Relaxed structures from a DFT study of the coincidence interface of Si-terminated NiSi2(111) with Ti-terminated TiN(111)

They can include metastable forms and reference structures, such as a clean host or a free molecule. Learned potentials proposed many of the starting structures, and made any amorphous part.

A slab (N36Ni19Si38Ti48), relaxed in r2SCAN with the first 24 atoms held:
141
Lattice="9.52 3.2978 0 -7.616 6.5957 0 0 0 30.043" pbc="T T F"
N 1.587 0.55 22.821
N -1.269 1.099 22.821
N 6.347 2.199 22.821
N 3.491 2.748 22.821
N 0.635 3.298 22.821
N -2.221 3.847 22.821
N -5.077 4.397 22.821
N 5.395 4.947 22.821
N 2.539 5.496 22.821
N -0.317 6.046 22.821
N -3.173 6.596 22.821
N 1.587 8.245 22.821
Ti 0 0 24.043
Ti 4.76 1.649 24.043
Ti 1.904 2.199 24.043
Ti -0.952 2.748 24.043
Ti -3.808 3.298 24.043
Ti 6.664 3.847 24.043
Ti 3.808 4.397 24.043
Ti 0.952 4.947 24.043
Ti -1.904 5.496 24.043
Ti -4.76 6.046 24.043
Ti 2.856 7.145 24.043
Ti 0 7.695 24.043
Si 4.449 5.884 7.813
Si -1.248 2.611 7.884
Si 2.537 2.562 7.91
Si 6.318 2.583 7.875
Si -3.141 5.904 7.915
Si 0.614 5.875 7.866
Si 2.541 9.23 7.861
Ni -5.053 4.819 8.501
Ni 2.52 4.759 8.525
Ni 6.352 4.788 8.503
Ni 0.617 8.109 8.519
Ni 0.637 1.504 8.632
Ni -1.249 4.799 8.639
Ni -3.181 8.075 8.64
Si 2.552 6.99 9.098
Si -3.178 3.678 9.242
Si 4.452 3.712 9.245
Si 8.235 3.706 9.292
Si -1.251 7 9.321
Si 0.635 3.686 9.388
Si -5.093 6.981 9.358
Si -5.055 4.786 10.841
Si 6.341 4.798 10.846
Si 0.606 8.107 10.824
Si 0.609 1.506 10.942
Si 2.539 4.758 10.86
Si -3.169 8.075 10.943
Si -1.249 4.794 10.956
Ni 2.534 6.963 11.294
Ni -3.162 3.689 11.531
Ni 4.46 3.692 11.537
Ni 8.249 3.681 11.606
Ni -5.119 6.992 11.746
Ni -1.241 7.01 11.676
Ni 0.608 3.667 11.831
Si 2.604 2.644 12.383
Si 6.362 2.641 12.437
Si -3.152 5.861 12.375
Si 0.733 5.965 12.354
Si 2.495 9.039 12.355
Si 4.474 5.896 12.526
Si -1.382 2.542 12.597
Ni 2.698 7.059 13.623
Ni 7.925 3.987 14.151
Si -1.506 7.146 14.198
Si -5.118 7.36 14.245
Si 0.135 4.014 14.308
Si 3.613 2.98 14.523
Si -2.336 3.876 14.523
Si 0.342 1.582 14.647
Ni 5.852 2.762 14.62
Si 5.724 5.084 14.579
Ni -3.388 5.907 14.599
Ni 0.548 6.268 14.599
Si 1.357 8.529 14.64
Si -5.034 4.382 14.675
Si 2.575 5.155 14.735
Ti -0.92 2.732 16.639
Ti -1.859 5.498 16.631
Ti 2.817 7.124 16.565
Ti -2.887 8.206 16.581
Ti -0.023 0.032 16.72
Ti 1.909 2.195 16.657
Ti -3.787 3.321 16.677
Ti 6.677 3.867 16.72
Ti 3.866 4.376 16.693
Ti -4.786 6.039 16.717
Ti -0.043 7.709 16.674
Ti 0.973 4.929 16.772
N 3.168 1.104 17.848
N 4.12 6.058 17.838
N -1.607 7.145 17.833
N 3.155 8.781 17.842
N 0.327 1.666 17.909
N -2.527 2.204 17.863
N 7.93 2.751 17.866
N 5.101 3.273 17.864
N 2.244 3.837 17.873
N -0.639 4.385 17.859
N -3.482 4.966 17.853
N 1.253 6.6 17.853
Ti 1.588 0.554 19.088
Ti -1.27 1.099 19.1
Ti 3.496 2.747 19.07
Ti 0.633 3.3 19.095
Ti -2.214 3.853 19.067
Ti 5.394 4.954 19.092
Ti 2.548 5.506 19.083
Ti -0.324 6.052 19.078
Ti -3.165 6.597 19.058
Ti 4.432 7.688 19.072
Ti 1.587 8.236 19.066
Ti -1.269 8.788 19.068
N -3.809 3.301 20.343
N 6.662 3.846 20.347
N 3.811 4.397 20.346
N 0.954 4.951 20.346
N -1.906 5.499 20.345
N -4.76 6.044 20.339
N 2.858 7.147 20.349
N -0.001 7.692 20.349
N -2.857 8.24 20.345
N 1.904 9.891 20.348
N 1.909 2.198 20.351
N -0.952 2.752 20.352
Ti 0.319 1.649 21.633
Ti -2.539 2.201 21.632
Ti 5.08 3.298 21.628
Ti 2.225 3.847 21.633
Ti -0.636 4.399 21.634
Ti -3.493 4.947 21.626
Ti 4.125 6.046 21.631
Ti 1.269 6.596 21.63
Ti -1.588 7.144 21.63
Ti -4.441 7.694 21.632
Ti 3.172 8.793 21.63
Ti 0.316 9.342 21.633

A slab (N36Ni20Si40Ti48), relaxed in r2SCAN with the first 24 atoms held:
144
Lattice="9.52 3.2978 0 -7.616 6.5957 0 0 0 30.043" pbc="T T F"
N 0.36 1.632 22.821
N -2.496 2.182 22.821
N 5.12 3.281 22.821
N 2.264 3.831 22.821
N -0.592 4.381 22.821
N -3.448 4.93 22.821
N -6.304 5.48 22.821
N 4.168 6.03 22.821
N 1.312 6.579 22.821
N -1.544 7.129 22.821
N -4.4 7.679 22.821
N 0.36 9.327 22.821
Ti 1.947 2.182 24.043
Ti -0.909 2.732 24.043
Ti -3.765 3.281 24.043
Ti 6.707 3.831 24.043
Ti 3.851 4.381 24.043
Ti 0.995 4.93 24.043
Ti -1.861 5.48 24.043
Ti -4.717 6.03 24.043
Ti -7.574 6.579 24.043
Ti 2.899 7.129 24.043
Ti 0.043 7.679 24.043
Ti -2.813 8.228 24.043
Si 1.048 2.646 7.275
Si -2.755 2.652 7.288
Si 4.853 2.651 7.265
Si -4.658 5.941 7.291
Si -0.858 5.943 7.269
Si 2.946 5.946 7.262
Si 1.049 9.25 7.274
Ni 1.039 4.845 7.927
Ni 4.85 4.852 7.942
Ni -0.859 8.147 7.936
Ni 2.952 1.543 7.964
Ni -0.848 1.559 7.985
Ni -2.748 4.847 7.996
Ni 2.954 8.138 7.964
Si 1.046 0.441 8.689
Si -0.841 3.75 8.722
Si 2.946 3.755 8.665
Si 6.756 3.75 8.674
Si 1.041 7.041 8.673
Si 4.857 7.041 8.687
Si -2.751 7.054 8.688
Si -0.853 1.542 10.32
Si 2.967 1.581 10.284
Si -2.714 4.832 10.301
Si 4.839 4.847 10.296
Si 1.053 4.852 10.275
Si 2.914 8.107 10.296
Si -0.855 8.166 10.287
Ni 1.042 0.436 11.012
Ni 2.938 3.756 10.952
Ni 6.757 3.76 10.956
Ni -2.743 7.047 11.019
Ni 1.038 7.032 10.966
Ni 4.875 7.053 11.011
Ni -0.833 3.751 11.079
Si -4.661 5.952 11.741
Si -2.709 2.58 11.886
Si 1.089 2.693 11.899
Si 4.848 2.765 11.901
Si 2.882 5.884 11.942
Si -0.767 5.978 11.93
Si 0.926 9.172 11.919
Si 0.969 0.34 13.249
Si 4.901 7.019 13.253
Si -2.793 7.073 13.27
Si -0.748 3.806 13.478
Ni 0.914 2.416 14.214
Ni 4.608 2.6 14.197
Ni -2.695 2.818 14.193
Ni 1.12 9.028 14.243
Ni -0.993 5.962 14.29
Ni 3.164 5.968 14.31
Si -1.065 1.327 14.547
Si 5.093 4.751 14.511
Si -0.989 8.326 14.54
Si 2.877 1.039 14.64
Si 2.635 3.756 14.57
Si 1.118 6.764 14.569
Si 3.423 8.384 14.648
Si -3.208 5.084 14.686
Ti 6.709 3.817 16.507
Ti 1.021 4.931 16.532
Ti 1.967 2.219 16.723
Ti -0.908 2.73 16.659
Ti 3.87 4.384 16.728
Ti -4.722 6.02 16.705
Ti 5.719 6.545 16.657
Ti -7.575 6.608 16.663
Ti 2.848 7.127 16.741
Ti 0.035 7.658 16.73
Ti -2.785 8.217 16.681
Ti -1.853 5.469 16.769
N -1.228 1.096 17.844
N 0.673 3.296 17.826
N -2.2 3.816 17.842
N 3.555 2.72 17.867
N 5.462 4.92 17.871
N 2.563 5.469 17.851
N -0.256 6.013 17.859
N -3.119 6.577 17.867
N -5.992 7.139 17.854
N 4.475 7.661 17.862
N 1.625 8.255 17.868
N -1.232 8.791 17.874
Ti 0.372 1.636 19.074
Ti -2.495 2.181 19.053
Ti 5.131 3.286 19.074
Ti 2.258 3.84 19.07
Ti -0.579 4.37 19.069
Ti -3.457 4.92 19.08
Ti -6.302 5.491 19.083
Ti 4.165 6.038 19.089
Ti 1.3 6.57 19.084
Ti -1.548 7.121 19.101
Ti -4.395 7.671 19.082
Ti 0.356 9.342 19.062
N 1.945 2.183 20.349
N -0.91 2.73 20.339
N -3.766 3.275 20.347
N 6.708 3.833 20.345
N 3.85 4.379 20.346
N -1.86 5.476 20.349
N -7.575 6.584 20.343
N 0.044 7.684 20.347
N -2.812 8.23 20.35
N 0.993 4.928 20.351
N -4.717 6.028 20.355
N 2.899 7.129 20.35
Ti -1.226 1.084 21.626
Ti 3.533 2.731 21.631
Ti 0.676 3.282 21.629
Ti -2.179 3.831 21.628
Ti -5.035 4.38 21.634
Ti 5.439 4.93 21.629
Ti 2.581 5.478 21.632
Ti -0.274 6.029 21.634
Ti -3.132 6.578 21.635
Ti -5.988 7.13 21.633
Ti 1.629 8.228 21.63
Ti -1.225 8.778 21.63

A slab (N36Ni23Si46Ti48), relaxed in r2SCAN with the first 24 atoms held:
153
Lattice="9.52 3.2978 0 -7.616 6.5957 0 0 0 30.043" pbc="T T F"
N 1.587 0.55 22.821
N -1.269 1.099 22.821
N 6.347 2.199 22.821
N 3.491 2.748 22.821
N 0.635 3.298 22.821
N -2.221 3.847 22.821
N -5.077 4.397 22.821
N 5.395 4.947 22.821
N 2.539 5.496 22.821
N -0.317 6.046 22.821
N -3.173 6.596 22.821
N 1.587 8.245 22.821
Ti 0 0 24.043
Ti 4.76 1.649 24.043
Ti 1.904 2.199 24.043
Ti -0.952 2.748 24.043
Ti -3.808 3.298 24.043
Ti 6.664 3.847 24.043
Ti 3.808 4.397 24.043
Ti 0.952 4.947 24.043
Ti -1.904 5.496 24.043
Ti -4.76 6.046 24.043
Ti 2.856 7.145 24.043
Ti 0 7.695 24.043
Si -1.472 2.899 5.998
Si 2.335 2.909 6.004
Si 6.142 2.892 6.016
Si -3.361 6.201 6.004
Si 0.439 6.21 6.021
Si 4.241 6.19 6.023
Si 2.34 9.489 6.008
Ni 0.429 1.798 6.684
Ni 4.235 1.796 6.694
Ni -5.257 5.095 6.695
Ni -1.452 5.107 6.68
Ni 2.333 5.108 6.719
Ni 6.142 5.083 6.703
Ni 0.429 8.404 6.714
Si -3.344 3.991 7.398
Si 0.434 3.99 7.435
Si 4.229 3.99 7.427
Si 8.053 4.003 7.437
Si -5.286 7.297 7.414
Si -1.478 7.301 7.439
Si 2.345 7.315 7.417
Si 0.424 1.796 8.992
Si 4.219 1.799 9.007
Si -5.238 5.092 8.996
Si -1.44 5.117 8.995
Si 2.313 5.119 9.023
Si 6.136 5.062 9.008
Si 0.418 8.4 9.023
Ni -3.295 3.967 9.709
Ni -5.303 7.287 9.748
Ni 2.355 7.335 9.736
Ni 0.434 3.986 9.787
Ni 4.191 3.986 9.758
Ni 8.046 3.998 9.786
Ni -1.497 7.312 9.788
Si 4.271 6.216 10.504
Si -3.38 6.168 10.598
Si 0.439 6.221 10.589
Si -1.408 2.872 10.713
Si 2.298 2.885 10.674
Si 6.084 2.911 10.668
Si 2.323 9.495 10.694
Si -3.226 3.905 12.049
Si 8.011 3.96 12.095
Si 4.076 4.092 12.12
Si -5.303 7.264 12.056
Si 2.383 7.321 12.104
Si 0.406 4.078 12.195
Si -1.571 7.329 12.289
Ni 4.368 6.315 12.719
Ni -3.524 5.97 12.819
Ni 0.478 6.331 12.793
Ni 5.935 3.119 12.903
Ni -1.376 2.83 13.049
Ni 2.201 2.825 12.963
Ni 2.299 9.505 13.004
Si 6.162 5.315 14.233
Si 0.377 1.777 14.32
Ni -5.199 7.266 14.345
Ni 7.919 3.805 14.377
Si -5.675 4.978 14.352
Si 1.27 7.952 14.45
Si 3.946 2.765 14.505
Si -2.393 4.363 14.475
Si 1.897 4.287 14.639
Si 3.749 5.859 14.71
Si -0.181 5.791 14.786
Si -2.994 6.741 14.76
Si -1.245 8.647 14.754
Ti 0.035 0.025 16.531
Ti -0.963 2.73 16.499
Ti 1.897 2.219 16.61
Ti 5.69 6.577 16.616
Ti 4.767 1.658 16.735
Ti 6.655 3.849 16.691
Ti 3.768 4.372 16.705
Ti -1.882 5.487 16.721
Ti -4.743 6.048 16.693
Ti 2.848 7.173 16.667
Ti 0.015 7.681 16.727
Ti 0.944 4.934 16.828
N 3.154 1.104 17.849
N 0.307 1.653 17.797
N -2.535 2.214 17.805
N 7.952 2.773 17.814
N -6.349 5.51 17.828
N 5.084 3.308 17.884
N 2.231 3.822 17.92
N -0.642 4.357 17.877
N -3.496 4.938 17.85
N 4.119 6.049 17.891
N 1.283 6.595 17.903
N -1.582 7.142 17.895
Ti 1.588 0.55 19.046
Ti -1.267 1.101 19.025
Ti 6.36 2.202 19.094
Ti 3.491 2.737 19.097
Ti 0.621 3.282 19.074
Ti -2.222 3.833 19.052
Ti -5.079 4.398 19.069
Ti 5.398 4.949 19.074
Ti 2.544 5.505 19.112
Ti -0.324 6.055 19.12
Ti -3.179 6.595 19.094
Ti 1.591 8.268 19.066
N -0.001 0.011 20.331
N 1.901 2.191 20.345
N -0.957 2.741 20.338
N -3.81 3.3 20.341
N 6.673 3.855 20.338
N -4.768 6.048 20.34
N 2.856 7.153 20.35
N 3.815 4.396 20.353
N 0.95 4.937 20.356
N -1.909 5.488 20.353
N 0.006 7.7 20.357
N -2.852 8.242 20.357
Ti 0.315 1.646 21.622
Ti -2.536 2.198 21.626
Ti 7.935 2.751 21.628
Ti 5.079 3.299 21.633
Ti 2.22 3.845 21.637
Ti -0.636 4.394 21.633
Ti -3.491 4.945 21.629
Ti -6.347 5.498 21.625
Ti 4.128 6.047 21.632
Ti 1.27 6.598 21.637
Ti -1.588 7.146 21.636
Ti -4.445 7.693 21.635

A slab (N36Ni24Si48Ti48), relaxed in r2SCAN with the first 24 atoms held:
156
Lattice="9.52 3.2978 0 -7.616 6.5957 0 0 0 30.043" pbc="T T F"
N 3.173 1.099 22.821
N 0.317 1.649 22.821
N -2.539 2.199 22.821
N 7.933 2.748 22.821
N 5.077 3.298 22.821
N 2.221 3.847 22.821
N -0.635 4.397 22.821
N -3.491 4.947 22.821
N -6.347 5.496 22.821
N 4.125 6.046 22.821
N 1.269 6.596 22.821
N -1.587 7.145 22.821
Ti 0 0 24.043
Ti 4.76 1.649 24.043
Ti 1.904 2.199 24.043
Ti -0.952 2.748 24.043
Ti -3.808 3.298 24.043
Ti 6.664 3.847 24.043
Ti 3.808 4.397 24.043
Ti 0.952 4.947 24.043
Ti -1.904 5.496 24.043
Ti -4.76 6.046 24.043
Ti 2.856 7.145 24.043
Ti 0 7.695 24.043
Si -2.246 4.8 5.529
Si 1.567 4.799 5.522
Si 5.376 4.8 5.536
Si -0.345 8.1 5.529
Si 3.46 8.106 5.543
Si -0.331 1.506 5.55
Si 3.468 1.489 5.552
Ni -4.158 3.7 6.212
Ni -0.338 3.713 6.217
Ni 3.481 3.691 6.216
Ni 7.281 3.713 6.225
Ni -2.239 6.985 6.233
Ni 1.552 6.998 6.214
Ni -6.053 6.997 6.265
Si -2.243 2.621 6.937
Si 1.564 2.615 6.94
Si 5.39 2.59 6.937
Si 3.453 5.894 6.922
Si -4.143 5.891 6.959
Si -0.336 5.9 6.974
Si 1.554 9.188 6.954
Si -4.172 3.71 8.51
Si -0.337 3.72 8.522
Si 3.481 3.675 8.509
Si 7.295 3.719 8.522
Si -2.237 6.976 8.535
Si 1.546 6.999 8.52
Si -6.054 7.002 8.558
Ni 1.566 2.629 9.269
Ni 5.421 2.568 9.277
Ni -2.252 2.654 9.28
Ni -4.149 5.885 9.305
Ni 3.43 5.879 9.251
Ni 1.547 9.191 9.298
Ni -0.333 5.898 9.367
Si 5.361 4.786 9.966
Si -0.314 1.514 10.087
Si 3.451 1.505 10.094
Si 3.456 8.096 10.118
Si 1.538 4.77 10.225
Si -2.25 4.869 10.235
Si -0.295 8.066 10.256
Si 5.399 2.479 11.614
Si -2.145 2.708 11.601
Si 3.407 5.869 11.567
Si 1.538 2.608 11.674
Si -0.32 5.883 11.729
Si -4.177 5.982 11.701
Si 1.608 9.166 11.678
Ni 5.378 4.755 12.186
Ni -0.344 1.532 12.331
Ni 3.483 1.569 12.334
Ni 3.437 8.03 12.382
Ni -2.26 4.797 12.596
Ni 1.667 4.832 12.567
Ni -0.366 8.084 12.642
Si -4.171 3.624 12.814
Si 7.273 3.747 12.777
Si 3.594 3.665 13.183
Ni -0.213 5.776 14.021
Si 0.518 1.549 14.479
Si 5.379 4.898 14.519
Si -4.132 7.684 14.526
Si 2.93 8.84 14.503
Si 1.58 3.798 14.599
Si -1.362 3.891 14.561
Si -3.478 5.167 14.605
Si 1.952 6.227 14.591
Si -1.563 7.516 14.616
Ni -1.754 1.546 14.661
Ni 4.196 6.986 14.695
Si 0.376 9.09 14.672
Ti 3.775 4.422 16.534
Ti 1.923 2.192 16.61
Ti 9.497 3.312 16.617
Ti -4.788 6.017 16.611
Ti -3.773 3.307 16.653
Ti 6.648 3.838 16.686
Ti 0.947 4.975 16.708
Ti -1.878 5.48 16.652
Ti -0.018 7.659 16.698
Ti -2.862 8.218 16.712
Ti -0.897 2.723 16.752
Ti 2.837 7.184 16.781
N 1.585 0.549 17.83
N 3.492 2.764 17.821
N 5.378 4.951 17.831
N -3.178 6.589 17.836
N 0.658 3.299 17.869
N -2.21 3.846 17.866
N -5.058 4.391 17.863
N 8.234 4.387 17.875
N 2.542 5.491 17.867
N -0.328 6.039 17.885
N 1.573 8.26 17.877
N -1.262 8.788 17.867
Ti 3.175 1.099 19.057
Ti 0.323 1.649 19.08
Ti -2.542 2.201 19.089
Ti 7.938 2.75 19.089
Ti 5.068 3.306 19.057
Ti 2.232 3.836 19.059
Ti -0.641 4.4 19.094
Ti -3.493 4.957 19.073
Ti -6.343 5.503 19.085
Ti 4.13 6.037 19.069
Ti 1.262 6.591 19.106
Ti -1.588 7.146 19.083
N 4.753 1.651 20.338
N 1.909 2.197 20.339
N -0.95 2.742 20.349
N -3.808 3.3 20.343
N 6.656 3.848 20.344
N 3.81 4.398 20.341
N -4.757 6.051 20.342
N 2.86 7.15 20.347
N 0 0 20.351
N 0.958 4.942 20.35
N -1.904 5.494 20.352
N -0.004 7.694 20.355
Ti 1.588 0.549 21.623
Ti -1.269 1.099 21.634
Ti 6.343 2.199 21.63
Ti 3.491 2.748 21.624
Ti 0.637 3.299 21.631
Ti -2.221 3.846 21.634
Ti -5.076 4.397 21.632
Ti 5.394 4.945 21.629
Ti 2.541 5.496 21.63
Ti -0.318 6.046 21.633
Ti -3.174 6.595 21.629
Ti 1.586 8.245 21.635

A slab (N36Ni26Si52Ti48), relaxed in r2SCAN with the first 24 atoms held:
162
Lattice="9.52 3.2978 0 -7.616 6.5957 0 0 0 30.043" pbc="T T F"
N 3.173 1.099 22.821
N 0.317 1.649 22.821
N -2.539 2.199 22.821
N 7.933 2.748 22.821
N 5.077 3.298 22.821
N 2.221 3.847 22.821
N -0.635 4.397 22.821
N -3.491 4.947 22.821
N -6.347 5.496 22.821
N 4.125 6.046 22.821
N 1.269 6.596 22.821
N -1.587 7.145 22.821
Ti 0 0 24.043
Ti 4.76 1.649 24.043
Ti 1.904 2.199 24.043
Ti -0.952 2.748 24.043
Ti -3.808 3.298 24.043
Ti 6.664 3.847 24.043
Ti 3.808 4.397 24.043
Ti 0.952 4.947 24.043
Ti -1.904 5.496 24.043
Ti -4.76 6.046 24.043
Ti 2.856 7.145 24.043
Ti 0 7.695 24.043
Si 0.305 3.583 4.843
Si 4.115 3.598 4.847
Si 7.919 3.596 4.848
Si -5.399 6.884 4.844
Si -1.597 6.888 4.844
Si -3.504 3.589 4.862
Si 2.212 6.888 4.855
Ni 2.217 2.485 5.54
Ni -1.601 2.493 5.573
Ni 6.012 2.499 5.554
Ni -3.495 5.79 5.567
Ni 0.312 5.781 5.557
Ni 4.111 5.792 5.581
Ni 2.211 9.093 5.554
Si 0.311 1.399 6.244
Si 0.301 7.986 6.226
Si -5.404 4.7 6.252
Si -1.592 4.691 6.264
Si 2.21 4.675 6.254
Si 6.017 4.691 6.268
Si -3.5 7.989 6.259
Si 2.219 2.48 7.829
Si 6.01 2.496 7.841
Si 0.31 5.773 7.84
Si 2.208 9.097 7.834
Si -1.602 2.494 7.856
Si -3.494 5.788 7.852
Si 4.11 5.792 7.861
Ni 0.314 1.408 8.601
Ni -5.406 4.71 8.617
Ni -1.587 4.689 8.641
Ni 2.212 4.658 8.625
Ni 6.011 4.698 8.649
Ni -3.499 7.986 8.642
Ni 0.295 7.978 8.57
Si 7.935 3.58 9.342
Si 2.202 6.88 9.326
Si -3.506 3.609 9.398
Si 0.306 3.58 9.435
Si 4.116 3.583 9.433
Si -5.422 6.904 9.41
Si -1.591 6.883 9.405
Si 0.298 7.952 10.909
Si 0.299 1.4 10.951
Si 2.194 4.643 10.971
Si -1.603 4.676 10.998
Si 6.003 4.707 10.993
Si -3.511 7.968 10.987
Si 4.078 7.999 10.96
Ni 7.928 3.56 11.582
Ni 2.188 6.841 11.57
Ni -3.52 3.612 11.682
Ni -5.446 6.914 11.723
Ni -1.603 6.88 11.699
Ni 0.29 3.575 11.766
Ni 4.117 3.566 11.766
Si 6.051 2.495 12.356
Si -3.553 5.779 12.422
Si 4.081 5.821 12.368
Si 2.147 9.012 12.443
Si -1.607 2.404 12.458
Si 2.195 2.499 12.494
Si 0.292 5.783 12.473
Ni 8.021 3.986 14.13
Si 3.909 3.238 14.28
Ni -4.077 4.417 14.335
Ni 2.696 1.239 14.388
Ni -0.758 6.673 14.352
Ni 1.549 3.549 14.49
Si -5.947 5.745 14.471
Si 1.669 5.93 14.526
Si 6.377 2.381 14.63
Si -2.484 2.732 14.638
Si -0.585 4.385 14.6
Si -3.061 6.496 14.595
Si 1.204 8.396 14.578
Si 0.451 1.57 14.672
Si 4.244 5.829 14.679
Ti 2.824 7.168 16.529
Ti 4.75 1.676 16.578
Ti 1.921 2.2 16.722
Ti -0.92 2.741 16.665
Ti 6.677 3.871 16.663
Ti 3.766 4.395 16.669
Ti 0.915 4.945 16.748
Ti -1.91 5.49 16.675
Ti -4.697 6.063 16.677
Ti 5.686 6.579 16.722
Ti -0.014 7.695 16.715
Ti 1.909 9.868 16.657
N 8.248 4.392 17.834
N 5.384 4.938 17.847
N -6.025 7.132 17.841
N 4.427 7.703 17.829
N 6.345 2.21 17.877
N 3.5 2.741 17.863
N 0.641 3.282 17.879
N -2.217 3.84 17.851
N 2.537 5.506 17.855
N -0.328 6.053 17.868
N -3.158 6.614 17.882
N 1.587 8.231 17.876
Ti 0.313 1.635 19.081
Ti 7.935 2.765 19.08
Ti 5.069 3.302 19.056
Ti 2.22 3.84 19.091
Ti -0.643 4.397 19.093
Ti -3.481 4.936 19.077
Ti -6.332 5.486 19.065
Ti 6.985 5.491 19.081
Ti 4.116 6.053 19.066
Ti 1.271 6.597 19.086
Ti -1.59 7.14 19.077
Ti -4.432 7.696 19.076
N 4.759 1.652 20.348
N 1.906 2.196 20.349
N 6.664 3.847 20.345
N 3.809 4.4 20.344
N -4.761 6.044 20.339
N 5.71 6.595 20.343
N 2.857 7.147 20.348
N -0.001 7.695 20.347
N 1.905 9.886 20.346
N -0.954 2.742 20.354
N 0.953 4.945 20.351
N -1.907 5.499 20.352
Ti 1.585 0.549 21.63
Ti -1.27 1.099 21.635
Ti 6.347 2.2 21.628
Ti 3.491 2.749 21.633
Ti 0.634 3.296 21.633
Ti -2.223 3.847 21.629
Ti 5.395 4.948 21.627
Ti 2.54 5.497 21.629
Ti -0.318 6.045 21.639
Ti -3.174 6.595 21.628
Ti 4.441 7.694 21.63
Ti 1.587 8.245 21.626

A slab (N36Ni21Si42Ti48), relaxed in r2SCAN with the first 24 atoms held:
147
Lattice="9.52 3.2978 0 -7.616 6.5957 0 0 0 30.043" pbc="T T F"
N 3.162 1.161 22.821
N 0.306 1.71 22.821
N -2.55 2.26 22.821
N 7.922 2.81 22.821
N 5.066 3.359 22.821
N 2.21 3.909 22.821
N -0.646 4.458 22.821
N -3.502 5.008 22.821
N -6.358 5.558 22.821
N 4.114 6.107 22.821
N 1.258 6.657 22.821
N -1.598 7.207 22.821
Ti -0.011 0.061 24.043
Ti 4.749 1.71 24.043
Ti 1.893 2.26 24.043
Ti -0.963 2.81 24.043
Ti -3.819 3.359 24.043
Ti 6.653 3.909 24.043
Ti 3.797 4.458 24.043
Ti 0.941 5.008 24.043
Ti -1.915 5.558 24.043
Ti -4.771 6.107 24.043
Ti 2.845 7.207 24.043
Ti -0.011 7.756 24.043
Si 3.169 3.355 6.937
Si -6.358 6.665 6.937
Si -2.556 6.653 6.937
Si 1.258 6.657 6.921
Si -0.648 3.357 6.965
Si 6.969 3.362 6.965
Si 5.069 6.657 6.965
Ni 5.075 2.246 7.64
Ni 1.266 2.275 7.64
Ni -4.47 5.557 7.64
Ni -0.643 5.558 7.627
Ni 3.161 5.56 7.627
Ni 1.257 8.853 7.627
Ni -2.55 2.26 7.696
Si -0.621 1.152 8.34
Si 5.047 4.441 8.34
Si -2.555 4.484 8.34
Si 3.162 1.161 8.357
Si 1.261 4.472 8.36
Si -0.636 7.747 8.36
Si 3.149 7.752 8.36
Si 5.055 2.226 9.95
Si 1.293 2.267 9.95
Si 3.148 5.544 9.931
Si -4.478 5.585 9.95
Si -0.651 5.577 9.931
Si 1.278 8.85 9.931
Si -2.55 2.26 9.968
Ni -0.596 1.136 10.672
Ni 3.162 1.161 10.684
Ni 5.02 4.428 10.672
Ni -2.554 4.514 10.672
Ni 1.261 4.487 10.724
Ni -0.622 7.739 10.724
Ni 3.136 7.744 10.724
Si -0.651 3.353 11.39
Si 6.967 3.367 11.39
Si 5.074 6.656 11.39
Si 3.126 3.274 11.635
Si -6.266 6.668 11.635
Si -2.606 6.731 11.635
Si 1.258 6.657 11.588
Si -0.599 1.132 12.979
Si 5.018 4.432 12.979
Si -2.548 4.514 12.979
Si 1.252 4.47 13.072
Si 3.155 7.745 13.072
Si -0.633 7.756 13.072
Ni -0.71 3.358 13.621
Ni 7.002 3.415 13.621
Ni 5.099 6.602 13.621
Ni 3.072 3.409 14.005
Ni -6.356 6.555 14.005
Ni -2.462 6.71 14.005
Ni 1.258 6.657 13.969
Si -2.55 2.26 14.542
Si 0.925 2.232 14.587
Si 5.208 2.562 14.587
Si -4.263 5.284 14.587
Si -0.627 5.46 14.573
Si 3.237 5.623 14.573
Si 1.164 8.888 14.573
Si 3.162 1.161 14.672
Ti -0.928 2.856 16.592
Ti -3.878 3.367 16.592
Ti 6.676 3.855 16.592
Ti 0.98 5.042 16.62
Ti 2.796 7.224 16.62
Ti -0.002 7.706 16.62
Ti 0.02 0.08 16.718
Ti 3.797 4.423 16.718
Ti -1.946 5.575 16.718
Ti 4.732 1.659 16.789
Ti 1.945 2.271 16.789
Ti -4.807 6.147 16.789
N -1.276 1.184 17.787
N 6.361 2.245 17.847
N 0.624 3.388 17.847
N -2.255 3.901 17.787
N -5.114 4.444 17.847
N 5.402 4.993 17.787
N 1.561 0.643 17.924
N 3.514 2.806 17.924
N 2.54 5.571 17.852
N -0.323 6.09 17.852
N -3.205 6.629 17.924
N 1.558 8.31 17.852
Ti -2.55 2.26 19.011
Ti 7.915 2.815 19.049
Ti -0.648 4.45 19.049
Ti 4.122 6.11 19.049
Ti 3.162 1.161 19.139
Ti 0.286 1.72 19.08
Ti 5.085 3.372 19.08
Ti 2.208 3.917 19.091
Ti -3.5 4.986 19.08
Ti -6.364 5.552 19.091
Ti 1.258 6.657 19.065
Ti -1.59 7.204 19.091
N -0.016 0.066 20.347
N -0.976 2.816 20.336
N -3.819 3.345 20.336
N 6.664 3.916 20.336
N 3.803 4.461 20.347
N 0.935 5.012 20.343
N -1.917 5.551 20.347
N 2.845 7.2 20.343
N -0.005 7.76 20.343
N 4.761 1.713 20.364
N 1.884 2.269 20.364
N -4.775 6.095 20.364
Ti 1.571 0.613 21.641
Ti -1.284 1.163 21.623
Ti 6.339 2.26 21.63
Ti 3.483 2.813 21.641
Ti 0.622 3.362 21.63
Ti -2.233 3.905 21.623
Ti -5.091 4.456 21.63
Ti 5.387 5.01 21.623
Ti 2.53 5.56 21.628
Ti -0.328 6.104 21.628
Ti -3.184 6.652 21.641
Ti 1.572 8.307 21.628
